Relaxed structures: R32 Ni3Se2(01-12) on P6/mmm TaB2(10-11)

2 cells of Ni3Se2(01-12) on 4 of TaB2(10-11), with [2-1-10] along [1-210]; the film is strained by +3.4% and +1.5% in the plane and −2.0% along its normal. The learned potential PET-MAD placed the film on the substrate, for up to three pairs of terminations. DFT then relaxed up to 6 Å on each side of the interface, with the rest of the substrate held and the rest of the film rigid, and the same atoms of each slab alone.

The interface (48 B, 24 Ni, 16 Se and 24 Ta atoms), relaxed in r2SCAN+rVV10:
112
Lattice="-6.1639 0 0 0 -8.5047 0 0 0 38.4" pbc="T T F"
B -6.162 -6.666 7.226
B -3.08 -6.666 7.226
B -4.621 -2.414 7.226
B -1.539 -2.414 7.226
B -4.622 -6.013 7.502
B -1.54 -6.013 7.502
B -6.163 -1.761 7.502
B -3.081 -1.761 7.502
Ta -4.622 -8.447 7.632
Ta -1.54 -8.447 7.632
Ta -6.163 -4.194 7.632
Ta -3.081 -4.194 7.632
B -4.622 -4.918 9.268
B -1.54 -4.918 9.268
B -6.163 -0.666 9.268
B -3.081 -0.666 9.268
Ta -6.162 -6.734 9.623
Ta -3.08 -6.734 9.623
Ta -4.622 -2.481 9.623
Ta -1.54 -2.481 9.623
B -3.082 -4.327 9.947
B 0 -4.327 9.947
B -4.623 -0.075 9.947
B -1.541 -0.075 9.947
B -4.623 -7.432 11.338
B -1.541 -7.432 11.338
B -3.082 -3.18 11.338
B 0 -3.18 11.338
Ta -4.623 -5.023 11.68
Ta -1.541 -5.023 11.68
Ta -3.082 -0.771 11.68
Ta 0 -0.771 11.68
B -3.082 -6.873 12.029
B 0 -6.873 12.029
B -4.623 -2.62 12.029
B -1.541 -2.62 12.029
B -3.082 -5.756 13.414
B 0 -5.756 13.414
B -4.623 -1.504 13.414
B -1.541 -1.504 13.414
Ta -4.621 -7.585 13.746
Ta -3.087 -3.349 13.738
Ta -1.542 -7.6 13.769
Ta -6.157 -3.333 13.755
B -4.626 -5.192 14.111
B -1.536 -5.196 14.124
B -6.163 -0.933 14.103
B -3.079 -0.939 14.118
B -6.162 -8.296 15.485
B -3.077 -8.291 15.509
B -4.629 -4.054 15.503
B -1.53 -4.043 15.509
Ta -6.158 -5.9 15.817
Ta -3.08 -5.873 15.835
Ta -4.616 -1.633 15.823
Ta -1.538 -1.643 15.818
B -4.612 -7.72 16.2
B -1.541 -7.731 16.207
B -6.161 -3.47 16.208
B -3.083 -3.484 16.173
B -3.084 -2.334 17.517
B -1.553 -6.601 17.609
B -4.595 -6.657 17.732
B -6.149 -2.35 17.742
Ta -6.161 -8.453 17.818
Ta -3.061 -8.463 17.883
Ta -4.602 -4.165 17.872
Ta -1.541 -4.182 17.907
B -6.157 -6.121 18.247
B -1.54 -1.841 18.246
B -3.073 -6.057 18.318
B -4.618 -1.759 18.294
Ni -3.079 -2.476 19.456
Se -0.01 -4.983 19.911
Se -1.462 -8.382 20.013
Ni -3.148 -4.908 20.007
Ni -1.563 -1.883 21.145
Ni -1.48 -6.377 21.21
Ni -3.772 -2.93 21.723
Ni -3.681 -7.199 21.931
Se -3.006 -5.036 22.383
Se -6.075 -2.951 22.414
Se -5.967 -7.287 22.534
Se -3.079 -0.862 22.541
Ni -0.705 -5.081 23.23
Ni -0.709 -0.857 23.273
Ni -4.582 -6.087 23.972
Ni -4.613 -1.917 23.969
Ni -0.711 -7.192 24.68
Ni -0.71 -2.954 24.666
Se -3.004 -7.23 25.334
Se -3.004 -2.978 25.334
Se -6.088 -5.056 25.443
Se -6.088 -0.804 25.443
Ni -3.775 -5.08 26.124
Ni -3.775 -0.828 26.124
Ni -1.519 -6.144 26.835
Ni -1.519 -1.891 26.835
Ni -3.792 -7.188 27.552
Ni -3.792 -2.935 27.552
Se -6.102 -7.261 28.17
Se -6.102 -3.009 28.17
Se -2.987 -5.015 28.357
Se -2.987 -0.762 28.357
Ni -0.774 -5.133 29.005
Ni -0.774 -0.881 29.005
Ni -4.65 -5.958 29.502
Ni -4.65 -1.706 29.502
Ni -0.297 -7.348 30.398
Ni -0.297 -3.096 30.398
Se -6.037 -5.213 31.19
Se -6.037 -0.961 31.19

The strained slab of R32 Ni3Se2(01-12) alone (24 Ni and 16 Se atoms), relaxed in r2SCAN+rVV10:
40
Lattice="-6.1639 0 0 0 -8.5047 0 0 0 25.6" pbc="T T F"
Se -2.877 -7.098 7.03
Se -2.877 -2.846 7.03
Ni -3.412 -4.969 7.797
Ni -3.412 -0.717 7.797
Ni -1.518 -6.262 8.674
Ni -1.518 -2.01 8.674
Ni -3.782 -7.152 9.195
Ni -3.782 -2.899 9.195
Se -6.035 -7.268 9.823
Se -6.035 -3.015 9.823
Se -3.005 -5.012 10.032
Se -3.005 -0.76 10.032
Ni -0.686 -5.089 10.65
Ni -0.686 -0.836 10.65
Ni -4.573 -6.143 11.357
Ni -4.573 -1.891 11.356
Ni -0.668 -7.201 12.063
Ni -0.668 -2.948 12.063
Se -2.969 -7.237 12.743
Se -2.969 -2.985 12.743
Se -6.053 -5.063 12.852
Se -6.053 -0.811 12.852
Ni -3.74 -5.087 13.533
Ni -3.74 -0.835 13.533
Ni -1.484 -6.151 14.244
Ni -1.484 -1.898 14.244
Ni -3.757 -7.195 14.961
Ni -3.757 -2.942 14.961
Se -6.067 -7.269 15.579
Se -6.067 -3.016 15.579
Se -2.952 -5.022 15.766
Se -2.952 -0.769 15.766
Ni -0.739 -5.14 16.414
Ni -0.739 -0.888 16.414
Ni -4.614 -5.965 16.911
Ni -4.614 -1.713 16.911
Ni -0.262 -7.356 17.807
Ni -0.262 -3.103 17.807
Se -6.002 -5.22 18.6
Se -6.002 -0.968 18.6
